Relaxed structures from a DFT study of an S vacancy near the interface of amorphous SiO2 on monolayer MoS2

They can include metastable forms and reference structures, such as a clean host or a free molecule. Learned potentials proposed many of the starting structures, and made any amorphous part.

A periodic cell (H8Mo16O86S31Si41, charge -4), relaxed in r2SCAN+rVV10:
182
Lattice="12.6898 0 0 0 10.9897 0 0 0 22.2049" pbc="T T T"
S 0.869 3.836 1.028
S 3.887 6.134 1.249
S 7.098 0.746 1.315
S 3.864 0.837 1.341
S 5.455 3.466 1.322
S 8.746 3.475 1.338
S 7.101 6.202 1.319
S 0.734 6.425 1.314
S 2.329 9.025 1.345
S 5.498 8.973 1.283
S 8.694 8.977 1.278
S 11.842 9.038 1.348
S 0.741 0.805 1.436
S 10.302 0.847 1.393
S 10.374 6.099 1.365
Mo 12.075 4.967 2.767
Mo 2.252 5.212 2.761
Mo 3.903 8.028 2.819
Mo 7.105 8.047 2.839
Mo 10.271 8.082 2.85
Mo 5.49 10.819 2.85
Mo 7.094 2.569 2.888
Mo 5.511 5.288 2.856
Mo 8.661 5.272 2.894
Mo 0.741 8.175 2.919
Mo 2.363 10.825 2.917
Mo 8.669 10.797 2.877
Mo 11.833 10.829 2.937
Mo 0.74 2.63 3.017
Mo 3.929 2.602 2.973
Mo 10.229 2.614 3.03
S 0.735 6.178 4.338
S 3.863 6.182 4.348
S 10.398 6.156 4.335
S 7.072 0.72 4.412
S 7.082 6.234 4.422
S 5.494 8.949 4.352
S 8.679 8.944 4.41
S 2.39 8.964 4.446
S 0.762 0.689 4.523
S 3.946 0.745 4.458
S 10.219 0.722 4.471
S 2.331 3.508 4.484
S 5.529 3.504 4.456
S 8.622 3.5 4.498
S 11.81 8.975 4.465
S 11.854 3.424 4.572
H 4.767 9.515 6.24
H 10.884 0.897 6.441
H 9.277 8.886 6.63
H 10.922 6.345 6.745
O 4.47 9.818 7.124
O 11.124 0.994 7.391
O 9.477 8.846 7.585
O 11.144 6.332 7.695
O 10.903 3.666 7.799
O 0.641 2.49 7.984
Si 11.69 2.298 8.092
O 6.991 9.582 8.093
Si 5.434 9.875 8.375
Si 10.853 5.061 8.608
Si 8.306 8.839 8.661
O 3.14 1.925 8.986
O 5.293 0.335 9.107
O 7.907 7.354 9.196
Si 1.565 2.11 9.252
O 9.375 5.14 9.323
O 4.96 8.764 9.477
O 6.646 5.126 9.63
Si 4.55 1.603 9.719
O 11.463 2.025 9.725
O 5.527 2.879 9.672
O 12.021 4.997 9.763
Si 8.051 5.905 9.841
O 0.992 0.69 9.869
O 8.799 9.594 10.016
O 1.337 3.272 10.393
Si 12.187 0.822 10.509
Si 5.588 4.266 10.482
O 4.117 4.925 10.513
O 11.239 10.503 10.481
O 1.701 5.853 10.569
Si 0.588 4.674 10.698
Si 4.495 8.737 10.993
Si 9.702 10.45 10.993
O 9.092 0.977 11.135
O 4.326 1.409 11.324
Si 3.129 5.905 11.313
O 3.715 7.385 11.298
O 3.474 9.948 11.345
O 8.12 5.888 11.477
O 10.557 5.744 12.037
O 5.785 8.858 11.991
O 12.465 1.17 12.083
O 5.946 4.111 12.083
O 9.132 3.425 12.2
Si 3.736 0.257 12.276
O 0.169 4.728 12.295
Si 8.641 1.888 12.394
Si 9.139 5.054 12.389
O 7.016 1.852 12.53
O 9.687 9.813 12.505
O 0.784 9.765 12.66
O 2.362 0.836 12.884
O 2.959 5.52 12.895
Si 11.887 5.853 12.935
O 12.524 7.338 12.868
Si 0.824 0.368 13.005
Si 6.122 3.001 13.245
Si 5.901 9.59 13.433
O 4.775 10.768 13.44
Si 0.692 8.471 13.622
O 9.201 1.094 13.721
O 7.36 10.203 13.668
Si 8.947 10.464 13.8
O 4.711 2.516 13.901
O 8.863 5.344 13.948
O 2.175 7.862 13.908
Si 2.724 6.368 14.255
O 0.368 0.597 14.528
O 6.984 3.509 14.535
O 11.428 5.651 14.477
O 5.666 8.523 14.608
O 4.146 6.446 15.04
O 0.028 9.012 15.018
Si 9.927 5.741 15.096
O 1.6 5.706 15.236
O 9.499 9.806 15.154
Si 4.117 2.562 15.421
O 2.884 3.574 15.473
O 9.434 7.203 15.569
Si 0.255 10.478 15.701
Si 4.954 7.652 15.758
O 3.601 1.113 15.9
Si 6.847 3.317 16.146
Si 1.877 4.517 16.312
O 9.933 4.647 16.276
Si 9.331 8.651 16.284
O 5.27 3.1 16.424
O 3.9 8.592 16.542
O 1.641 10.442 16.521
O 11.772 0.021 16.631
O 7.67 2.016 16.676
O 0.578 3.638 16.759
O 6.059 7.123 16.829
O 7.437 4.591 16.958
O 7.905 8.901 17.031
Si 2.701 0.523 17.115
O 10.563 8.708 17.298
Si 8.96 4.631 17.575
O 2.542 5.096 17.671
O 9.663 0.798 17.894
O 1.929 1.704 17.884
Si 6.782 8.113 17.939
Si 11.238 0.533 18.068
Si 8.463 1.848 18.1
Si 0.689 2.727 18.132
Si 3.957 9.113 18.09
O 3.644 10.701 18.13
O 12.036 1.893 18.44
O 9.152 3.287 18.441
O 9.345 5.944 18.377
O 5.519 8.954 18.54
O 0.061 8.125 18.591
Si 11.265 8.753 18.765
O 2.817 8.308 18.882
O 11.43 10.333 19.142
O 7.388 1.368 19.187
O 7.566 7.52 19.203
O 1.065 3.729 19.329
Si 2.159 4.949 19.279
Si 1.376 7.896 19.562
Si 9.014 6.896 19.666
O 10.23 7.988 19.743
O 1.455 6.298 19.789
O 3.523 4.618 20.048
H 7.547 1.374 20.137
O 1.049 8.806 20.816
H 3.602 4.769 21.001
O 8.859 6.014 20.956
H 1.558 8.84 21.66
H 9.403 6.076 21.789

A periodic cell (H8Mo16O86S31Si41, charge -3, net moment 1 μB), relaxed in r2SCAN+rVV10:
182
Lattice="12.6898 0 0 0 10.9897 0 0 0 22.2049" pbc="T T T"
S 0.671 3.416 1.169
S 7.061 0.283 1.448
S 3.833 5.66 1.407
S 7.05 5.745 1.433
S 0.716 5.945 1.429
S 5.455 8.517 1.414
S 8.668 8.524 1.418
S 0.723 0.342 1.544
S 3.836 0.381 1.49
S 10.28 0.384 1.495
S 5.413 3.003 1.458
S 8.7 3.016 1.451
S 10.285 5.679 1.453
S 2.3 8.565 1.491
S 11.811 8.563 1.475
Mo 11.95 4.744 2.935
Mo 2.19 4.759 2.933
Mo 7.062 2.111 3.015
Mo 5.478 4.824 2.991
Mo 8.621 4.824 3.002
Mo 3.872 7.57 2.963
Mo 7.065 7.592 2.959
Mo 10.245 7.602 2.985
Mo 8.649 10.348 3
Mo 5.459 10.356 2.991
Mo 11.81 10.372 3.046
Mo 3.902 2.145 3.125
Mo 0.733 2.163 3.12
Mo 10.215 2.169 3.116
Mo 0.708 7.677 3.054
Mo 2.323 10.375 3.055
S 7.052 0.263 4.543
S 3.828 5.718 4.488
S 10.292 5.728 4.495
S 0.717 5.757 4.522
S 7.05 5.78 4.542
S 5.467 8.488 4.497
S 8.638 8.493 4.525
S 0.72 0.241 4.646
S 3.917 0.279 4.606
S 10.205 0.284 4.574
S 2.296 3.046 4.626
S 5.51 3.046 4.598
S 8.607 3.043 4.601
S 11.843 3.033 4.618
S 2.351 8.51 4.577
S 11.776 8.525 4.589
H 10.853 0.888 6.5
H 4.899 9.032 6.537
H 10.832 6.256 6.626
O 11.043 1.112 7.431
O 4.665 9.26 7.455
O 10.922 6.459 7.585
H 10.225 8.133 7.65
O 10.884 3.818 7.723
O 9.727 8.958 7.784
O 0.6 2.62 7.887
Si 11.656 2.44 8.047
O 7.244 9.809 8.063
Si 5.681 9.988 8.444
Si 10.783 5.183 8.572
O 5.279 0.56 8.655
Si 8.456 8.978 8.745
O 3.117 2.105 8.848
Si 1.551 2.284 9.156
O 7.959 7.487 9.175
O 9.331 5.228 9.314
Si 4.563 1.723 9.484
O 5.541 3.002 9.516
O 6.598 5.307 9.547
O 11.454 2.218 9.684
O 11.995 5.199 9.667
O 0.985 0.877 9.805
Si 8.017 6.032 9.823
O 5.542 9.299 9.911
O 8.809 9.706 10.159
O 1.313 3.466 10.272
Si 5.544 4.382 10.339
O 4.038 4.954 10.351
O 1.68 6.044 10.436
Si 12.191 1.021 10.473
O 11.265 10.684 10.475
Si 0.574 4.866 10.6
O 3.831 7.487 10.75
O 4.383 1.379 11.066
Si 3.155 6.081 11.08
Si 4.59 8.838 11.095
Si 9.754 10.611 11.054
O 9.146 1.14 11.15
O 3.456 9.958 11.402
O 8.086 5.997 11.454
O 5.9 4.254 11.934
O 12.492 1.412 12.031
O 10.546 5.926 11.98
Si 3.763 0.371 12.151
O 9.156 3.584 12.203
O 0.173 4.936 12.199
O 7.012 2.024 12.43
Si 8.639 2.054 12.382
Si 9.145 5.213 12.369
O 5.533 8.655 12.413
O 0.769 9.992 12.548
O 9.782 10.018 12.581
O 2.408 1.03 12.73
O 3.079 5.859 12.7
O 12.54 7.542 12.746
Si 0.866 0.586 12.916
Si 11.895 6.062 12.853
Si 6.111 3.181 13.115
O 4.832 0.008 13.327
Si 0.701 8.687 13.493
Si 5.837 9.744 13.575
O 7.358 10.257 13.571
O 9.112 1.267 13.743
O 4.708 2.688 13.768
O 2.205 8.118 13.761
Si 8.913 10.631 13.815
O 8.899 5.527 13.928
Si 2.798 6.639 14.089
O 6.969 3.74 14.386
O 11.459 5.893 14.409
O 0.452 0.795 14.457
O 4.205 6.75 14.901
O 0.048 9.2 14.904
O 1.677 5.912 15.032
O 5.569 9.036 14.992
Si 9.966 5.966 15.055
O 9.42 10.027 15.208
Si 4.135 2.741 15.292
O 2.893 3.741 15.325
O 9.431 7.416 15.522
Si 0.309 10.649 15.603
O 3.651 1.287 15.79
Si 4.878 7.865 15.865
Si 6.856 3.548 15.997
Si 1.903 4.727 16.126
O 5.281 3.32 16.285
O 10.002 4.906 16.268
Si 9.299 8.832 16.294
O 1.702 10.589 16.41
O 7.681 2.242 16.512
O 11.832 0.16 16.557
O 0.598 3.86 16.591
O 3.707 8.546 16.745
O 7.464 4.814 16.812
O 6.005 7.283 16.889
Si 2.738 0.698 16.992
O 7.892 9.035 17.084
O 10.555 8.879 17.282
Si 8.954 4.85 17.505
O 2.561 5.323 17.485
O 9.689 1.029 17.703
O 1.932 1.89 17.713
Si 11.249 0.74 17.944
Si 8.466 2.044 17.93
Si 0.708 2.931 17.952
Si 6.736 8.287 17.977
O 3.667 10.902 18.037
Si 3.897 9.304 18.177
O 12.052 2.108 18.289
O 9.11 3.484 18.348
O 9.278 6.14 18.378
O 0.037 8.386 18.643
O 5.477 9.146 18.569
Si 11.223 8.983 18.756
O 7.395 1.497 18.996
Si 2.19 5.152 19.084
O 2.762 8.693 19.137
O 11.364 10.581 19.082
O 1.106 3.926 19.154
O 7.505 7.707 19.263
O 1.482 6.478 19.643
Si 1.32 8.086 19.624
Si 8.973 7.102 19.663
O 10.185 8.203 19.732
O 3.566 4.824 19.845
H 7.563 1.504 19.943
H 3.628 4.92 20.805
O 8.812 6.243 20.979
O 0.872 8.746 21
H 9.419 6.17 21.741
H 1.423 8.716 21.809

A periodic cell (H8Mo16O86S31Si41, charge -2), relaxed in r2SCAN+rVV10:
182
Lattice="12.6898 0 0 0 10.9897 0 0 0 22.2049" pbc="T T T"
S 4.013 0.171 1.433
S 5.633 2.911 1.444
S 2.383 2.962 1.444
S 5.635 8.395 1.441
S 7.227 0.158 1.456
S 10.404 0.225 1.51
S 0.796 0.274 1.502
S 8.893 2.876 1.502
S 10.48 5.521 1.541
S 0.877 5.575 1.457
S 4.037 5.646 1.457
S 7.251 5.623 1.476
S 2.431 8.407 1.472
S 8.833 8.381 1.461
S 11.953 8.385 1.484
Mo 4.024 2.005 2.989
Mo 7.211 1.985 3.021
Mo 2.468 4.746 3.046
Mo 5.631 4.737 3.009
Mo 10.401 7.449 3.036
Mo 0.86 7.463 3.022
Mo 4.041 7.486 2.996
Mo 7.228 7.472 3.003
Mo 5.615 10.241 2.986
Mo 8.79 10.209 3.029
Mo 11.95 10.228 3.039
Mo 2.432 10.261 3.005
Mo 0.845 2.125 3.066
Mo 12.109 4.633 3.088
Mo 8.806 4.684 3.056
Mo 10.36 1.973 3.17
S 4.024 0.175 4.535
S 5.63 8.405 4.529
S 7.187 0.146 4.564
S 10.363 0.097 4.607
S 0.859 0.196 4.575
S 2.468 2.897 4.6
S 5.608 2.899 4.557
S 8.748 2.885 4.639
S 7.214 5.647 4.575
S 10.431 5.608 4.59
S 0.885 5.66 4.625
S 4.065 5.672 4.576
S 2.451 8.418 4.552
S 8.796 8.366 4.572
S 11.975 8.382 4.584
S 11.961 2.875 4.666
H 10.926 0.925 6.526
H 4.959 8.996 6.566
H 10.874 6.322 6.705
O 4.632 9.402 7.384
O 11.012 1.173 7.459
O 10.874 3.88 7.726
O 10.927 6.523 7.662
H 10.215 8.193 7.711
O 9.681 9.004 7.772
O 0.577 2.676 7.921
O 7.206 9.84 8.049
Si 11.633 2.5 8.081
Si 5.649 10.045 8.44
Si 10.755 5.221 8.619
O 5.251 0.611 8.679
Si 8.419 9.022 8.751
O 3.076 2.134 8.876
Si 1.514 2.323 9.2
O 7.941 7.527 9.176
O 9.288 5.258 9.322
Si 4.532 1.777 9.504
O 5.492 3.069 9.49
O 6.559 5.367 9.54
O 11.411 2.275 9.708
O 11.947 5.206 9.726
O 0.931 0.916 9.825
Si 7.982 6.075 9.836
O 5.494 9.31 9.878
O 8.76 9.756 10.159
O 1.278 3.496 10.324
Si 5.493 4.445 10.32
O 3.991 5.03 10.316
Si 12.138 1.067 10.496
O 1.619 6.078 10.462
O 11.21 10.735 10.475
Si 0.53 4.892 10.658
O 3.742 7.559 10.73
O 4.378 1.452 11.091
Si 3.106 6.139 11.074
Si 4.531 8.893 11.073
Si 9.702 10.66 11.061
O 9.089 1.185 11.155
O 3.424 10.042 11.361
O 8.049 6.036 11.464
O 5.83 4.306 11.914
O 10.508 5.968 12.012
O 12.435 1.455 12.052
Si 3.727 0.434 12.151
O 9.115 3.626 12.206
O 0.133 4.973 12.254
O 6.959 2.084 12.435
Si 8.585 2.102 12.388
Si 9.105 5.251 12.386
O 5.468 8.7 12.392
O 0.726 10.041 12.55
O 9.737 10.063 12.584
O 2.364 1.092 12.706
O 3.068 5.914 12.695
O 12.499 7.584 12.773
Si 0.83 0.635 12.921
Si 11.85 6.107 12.896
Si 6.04 3.237 13.097
O 4.767 0.038 13.341
Si 0.667 8.737 13.496
O 7.303 10.307 13.53
Si 5.788 9.781 13.558
O 9.056 1.31 13.747
O 4.641 2.726 13.749
O 2.18 8.18 13.742
Si 8.854 10.674 13.807
O 8.85 5.549 13.945
Si 2.757 6.696 14.076
O 6.873 3.835 14.364
O 11.399 5.949 14.45
O 0.452 0.842 14.47
O 4.144 6.802 14.925
O 0.027 9.247 14.914
O 1.608 5.976 14.991
O 5.564 9.057 14.976
Si 9.899 6.002 15.082
O 9.332 10.059 15.206
Si 4.056 2.796 15.267
O 2.822 3.806 15.289
O 9.332 7.444 15.541
Si 0.261 10.7 15.612
O 3.55 1.35 15.775
Si 4.83 7.927 15.864
Si 6.77 3.616 15.969
Si 1.821 4.785 16.08
O 5.2 3.364 16.27
O 9.928 4.953 16.308
Si 9.238 8.869 16.294
O 7.607 2.303 16.45
O 11.744 0.212 16.515
O 0.516 3.916 16.541
O 1.617 10.654 16.483
O 3.674 8.663 16.722
O 7.374 4.872 16.804
O 5.929 7.348 16.923
Si 2.658 0.787 17.004
O 7.853 9.084 17.131
O 10.522 8.909 17.249
O 2.467 5.39 17.444
Si 8.852 4.885 17.52
O 9.597 1.075 17.644
O 1.862 1.987 17.723
Si 11.157 0.797 17.898
Si 8.365 2.076 17.882
Si 0.607 3.006 17.913
O 3.625 0.023 18.042
Si 6.671 8.35 17.994
O 11.959 2.168 18.241
Si 3.847 9.411 18.156
O 8.975 3.51 18.355
O 9.163 6.162 18.423
O 5.436 9.271 18.56
O 12.665 8.456 18.675
Si 11.153 9.042 18.734
H 6.748 0.836 18.884
O 7.356 1.564 19.026
Si 2.1 5.207 19.035
O 11.276 10.644 19.046
O 0.968 4.026 19.113
O 2.716 8.785 19.111
O 7.402 7.767 19.308
O 1.469 6.556 19.635
Si 1.285 8.161 19.613
Si 8.885 7.168 19.67
O 10.097 8.266 19.694
O 3.471 4.803 19.777
H 3.507 4.79 20.739
O 8.9 6.381 21.048
O 0.885 8.81 21.015
H 8.144 6.207 21.625
H 1.475 8.74 21.785

A periodic cell (H8Mo16O86S31Si41, charge -1, net moment 1 μB), relaxed in r2SCAN+rVV10:
182
Lattice="12.6898 0 0 0 10.9897 0 0 0 22.2049" pbc="T T T"
S 3.96 0.169 1.444
S 0.742 0.227 1.496
S 7.168 0.163 1.453
S 10.375 0.197 1.494
S 2.295 2.923 1.488
S 5.57 2.907 1.453
S 8.844 2.884 1.512
S 0.788 5.6 1.503
S 3.964 5.637 1.476
S 7.185 5.624 1.481
S 10.407 5.576 1.539
S 2.381 8.4 1.499
S 5.573 8.39 1.451
S 8.774 8.393 1.467
S 11.909 8.399 1.511
Mo 3.964 1.996 3.003
Mo 7.164 1.987 3.02
Mo 5.569 4.731 3.017
Mo 3.984 7.478 3.017
Mo 7.173 7.478 3.007
Mo 5.563 10.239 2.995
Mo 8.743 10.224 3.021
Mo 2.383 10.257 3.022
Mo 0.742 2.023 3.08
Mo 10.366 1.952 3.124
Mo 2.382 4.734 3.056
Mo 8.77 4.711 3.054
Mo 11.974 4.723 3.138
Mo 0.807 7.475 3.056
Mo 10.336 7.472 3.053
Mo 11.91 10.241 3.067
S 5.581 8.4 4.54
S 10.291 0.124 4.618
S 0.818 0.182 4.613
S 3.98 0.176 4.55
S 7.142 0.155 4.561
S 2.386 2.886 4.599
S 5.559 2.896 4.564
S 8.731 2.887 4.62
S 7.158 5.648 4.572
S 10.331 5.65 4.63
S 3.996 5.654 4.583
S 2.408 8.419 4.58
S 8.731 8.394 4.581
S 11.914 8.394 4.612
S 11.908 2.91 4.651
S 0.833 5.67 4.655
H 4.965 9.001 6.603
H 10.933 6.372 6.793
H 10.562 0.714 7.239
O 11.383 1.21 7.186
O 4.657 9.578 7.316
O 10.925 3.862 7.711
O 10.995 6.524 7.751
H 10.328 8.361 7.773
O 9.732 9.127 7.794
O 0.665 2.732 7.959
O 7.235 9.829 8.047
Si 11.733 2.506 8.062
Si 5.68 10.062 8.451
Si 10.795 5.181 8.651
O 5.333 0.619 8.784
Si 8.453 9.034 8.768
O 3.126 2.112 8.921
O 8.058 7.507 9.13
Si 1.569 2.31 9.246
O 9.312 5.199 9.313
O 5.526 3.11 9.487
O 6.592 5.407 9.53
Si 4.59 1.804 9.56
O 11.408 2.208 9.652
O 0.947 0.889 9.801
O 11.965 5.11 9.771
Si 8.036 6.066 9.826
O 5.498 9.21 9.816
O 8.75 9.754 10.19
Si 5.525 4.489 10.319
O 4.032 5.092 10.3
O 1.311 3.442 10.402
Si 12.154 1.027 10.472
O 1.623 6.035 10.474
O 11.21 10.703 10.45
Si 0.554 4.843 10.714
O 3.661 7.613 10.758
Si 4.531 8.909 11.049
Si 3.11 6.154 11.08
Si 9.714 10.653 11.082
O 9.118 1.185 11.161
O 4.434 1.535 11.155
O 3.489 10.123 11.295
O 8.101 6.045 11.45
O 5.857 4.338 11.91
O 12.441 1.428 12.024
O 10.549 5.97 12.023
Si 3.761 0.474 12.163
O 9.152 3.63 12.201
O 0.157 4.951 12.305
O 6.985 2.108 12.424
Si 8.61 2.111 12.39
Si 9.143 5.254 12.387
O 5.476 8.722 12.362
O 0.76 10.036 12.536
O 9.762 10.066 12.602
O 2.375 1.106 12.691
O 3.097 5.91 12.695
O 12.543 7.573 12.778
Si 0.847 0.631 12.905
Si 11.88 6.105 12.926
Si 6.058 3.257 13.087
O 4.77 0.036 13.362
Si 0.703 8.737 13.491
Si 5.8 9.781 13.549
O 7.314 10.314 13.514
O 9.067 1.316 13.75
O 4.659 2.739 13.735
O 2.22 8.19 13.735
Si 8.861 10.682 13.814
O 8.87 5.548 13.943
Si 2.777 6.699 14.071
O 6.882 3.852 14.362
O 0.461 0.843 14.451
O 11.407 5.972 14.475
O 4.15 6.793 14.942
O 0.058 9.248 14.905
O 1.602 5.984 14.959
O 5.591 9.034 14.956
Si 9.901 6.012 15.092
Si 4.062 2.808 15.247
O 9.329 10.068 15.214
O 2.831 3.821 15.262
O 9.313 7.448 15.544
Si 0.267 10.705 15.597
O 3.546 1.363 15.747
Si 4.842 7.929 15.862
Si 6.775 3.622 15.964
Si 1.813 4.791 16.043
O 5.203 3.364 16.266
O 9.925 4.969 16.324
Si 9.236 8.874 16.295
O 7.617 2.309 16.435
O 11.734 0.206 16.487
O 0.514 3.91 16.503
O 1.612 10.679 16.49
O 3.692 8.69 16.711
O 7.368 4.872 16.815
O 5.932 7.357 16.936
Si 2.666 0.808 16.985
O 7.858 9.1 17.14
O 10.528 8.897 17.243
O 2.447 5.401 17.409
Si 8.846 4.884 17.531
O 9.599 1.068 17.644
O 1.891 2.019 17.717
Si 11.164 0.791 17.875
Si 8.366 2.071 17.869
Si 0.609 3.013 17.88
O 3.644 0.056 18.023
Si 6.673 8.367 17.997
Si 3.861 9.442 18.142
O 11.972 2.16 18.212
O 8.966 3.503 18.36
O 9.149 6.143 18.462
O 5.446 9.298 18.561
O 12.678 8.446 18.669
Si 11.168 9.039 18.721
H 6.809 0.765 18.862
O 7.339 1.554 19
Si 2.101 5.208 19.004
O 11.296 10.642 19.026
O 0.961 4.035 19.083
O 2.722 8.834 19.102
O 7.406 7.785 19.313
O 1.537 6.573 19.616
Si 1.308 8.17 19.593
Si 8.889 7.191 19.674
O 10.115 8.271 19.694
H 3.782 3.943 19.806
O 3.427 4.833 19.843
O 0.894 8.791 21.011
O 8.89 6.483 21.104
H 8.089 6.151 21.527
H 1.5 8.719 21.765

A periodic cell (H8Mo16O86S31Si41), relaxed in r2SCAN+rVV10:
182
Lattice="12.6898 0 0 0 10.9897 0 0 0 22.2049" pbc="T T T"
S 3.937 0.044 1.486
S 7.135 0.043 1.486
S 0.731 0.11 1.535
S 10.345 0.102 1.53
S 2.278 2.798 1.53
S 5.542 2.788 1.492
S 8.803 2.785 1.528
S 0.745 5.477 1.543
S 3.928 5.515 1.52
S 7.151 5.511 1.517
S 10.347 5.467 1.538
S 2.359 8.278 1.538
S 5.541 8.27 1.495
S 8.739 8.287 1.501
S 11.88 8.297 1.53
Mo 3.941 1.874 3.044
Mo 7.142 1.869 3.048
Mo 7.146 7.364 3.045
Mo 5.537 10.119 3.039
Mo 0.737 1.898 3.125
Mo 10.348 1.893 3.123
Mo 2.34 4.604 3.095
Mo 5.54 4.609 3.058
Mo 8.748 4.596 3.085
Mo 11.887 4.573 3.126
Mo 0.768 7.359 3.079
Mo 3.954 7.356 3.062
Mo 10.306 7.358 3.07
Mo 2.358 10.134 3.064
Mo 8.719 10.121 3.052
Mo 11.884 10.142 3.094
S 7.121 0.04 4.599
S 3.955 0.054 4.595
S 10.273 0.05 4.634
S 2.363 2.763 4.647
S 5.541 2.775 4.603
S 8.725 2.759 4.645
S 3.958 5.527 4.623
S 7.134 5.531 4.61
S 10.316 5.53 4.649
S 2.369 8.29 4.619
S 5.555 8.279 4.586
S 8.712 8.285 4.612
S 11.879 8.284 4.633
S 0.791 0.064 4.656
S 11.89 2.796 4.673
S 0.756 5.533 4.662
H 4.874 8.835 6.793
O 11.162 1.341 7.155
H 11.848 6.705 7.277
O 4.628 9.597 7.328
H 10.793 0.538 7.539
O 10.982 3.954 7.686
H 10.252 8.359 7.717
O 11.045 6.638 7.805
O 9.717 9.17 7.765
O 0.647 2.732 7.938
O 7.21 9.867 8.011
Si 11.705 2.556 8.065
Si 5.666 10.102 8.454
O 5.31 0.661 8.735
Si 10.84 5.253 8.653
Si 8.432 9.089 8.745
O 3.113 2.137 8.884
O 8.039 7.563 9.105
Si 1.56 2.328 9.23
O 9.341 5.3 9.245
O 5.517 3.148 9.449
Si 4.579 1.845 9.533
O 6.624 5.425 9.496
O 11.402 2.244 9.647
O 0.931 0.911 9.785
O 11.998 5.119 9.775
Si 8.049 6.12 9.799
O 5.52 9.269 9.831
O 8.735 9.821 10.153
Si 5.544 4.523 10.29
O 4.06 5.147 10.265
O 1.323 3.458 10.389
O 11.198 10.744 10.426
Si 12.148 1.064 10.476
O 1.646 6.055 10.455
Si 0.584 4.864 10.725
O 3.667 7.662 10.721
O 9.12 1.233 11.146
O 4.428 1.575 11.124
Si 3.134 6.197 11.057
Si 4.532 8.953 11.051
Si 9.701 10.699 11.066
O 3.486 10.166 11.281
O 8.13 6.085 11.418
O 5.874 4.372 11.879
O 12.437 1.466 12.021
O 10.574 5.987 12.007
Si 3.76 0.521 12.145
O 9.154 3.668 12.189
O 0.186 4.983 12.31
O 6.987 2.145 12.417
Si 8.612 2.151 12.383
Si 9.158 5.293 12.372
O 5.462 8.758 12.37
O 0.76 10.076 12.522
O 9.744 10.098 12.577
O 2.373 1.153 12.67
O 3.127 5.956 12.67
O 12.553 7.607 12.761
Si 0.85 0.669 12.899
Si 11.898 6.137 12.921
Si 6.064 3.302 13.07
O 4.773 0.088 13.341
Si 0.712 8.773 13.475
Si 5.79 9.826 13.55
O 7.309 10.347 13.518
O 9.071 1.348 13.737
O 4.663 2.787 13.713
O 2.233 8.231 13.706
Si 8.858 10.715 13.803
O 8.878 5.599 13.924
Si 2.788 6.74 14.046
O 6.883 3.906 14.343
O 0.467 0.879 14.445
O 11.414 6.012 14.467
O 1.602 6.02 14.915
O 4.15 6.832 14.932
O 0.073 9.28 14.893
O 5.561 9.095 14.962
Si 9.907 6.052 15.08
Si 4.066 2.851 15.226
O 2.829 3.857 15.236
O 9.343 10.102 15.198
O 9.317 7.484 15.542
Si 0.28 10.736 15.588
O 3.559 1.404 15.731
Si 6.775 3.672 15.944
Si 4.831 7.969 15.858
Si 1.807 4.831 16.004
O 5.202 3.415 16.247
O 9.926 5.006 16.311
Si 9.24 8.914 16.284
O 7.616 2.355 16.41
O 11.749 0.227 16.485
O 0.513 3.949 16.474
O 1.627 10.714 16.476
O 3.678 8.708 16.723
O 7.37 4.916 16.805
O 5.933 7.4 16.921
Si 2.677 0.85 16.967
O 7.859 9.146 17.126
O 10.524 8.932 17.245
O 2.441 5.455 17.366
Si 8.849 4.919 17.517
O 9.607 1.114 17.611
O 1.899 2.063 17.694
Si 8.368 2.107 17.839
Si 11.168 0.834 17.858
Si 0.615 3.055 17.852
O 3.652 0.097 18.01
Si 6.674 8.411 17.978
Si 3.86 9.483 18.138
O 11.98 2.201 18.195
O 8.962 3.537 18.348
O 9.158 6.166 18.468
O 5.446 9.335 18.556
O 12.674 8.5 18.69
Si 11.162 9.089 18.72
H 6.776 0.817 18.786
O 7.342 1.573 18.966
Si 2.106 5.259 18.959
O 11.282 10.692 19.024
O 0.967 4.087 19.051
O 2.722 8.893 19.119
O 7.41 7.821 19.292
H 3.941 4.106 19.524
O 1.543 6.612 19.605
Si 1.313 8.21 19.591
Si 8.893 7.234 19.655
O 10.115 8.314 19.702
O 3.445 4.884 19.786
O 0.912 8.798 21.037
O 8.87 6.55 21.111
H 8.086 6.072 21.396
H 1.563 8.735 21.748
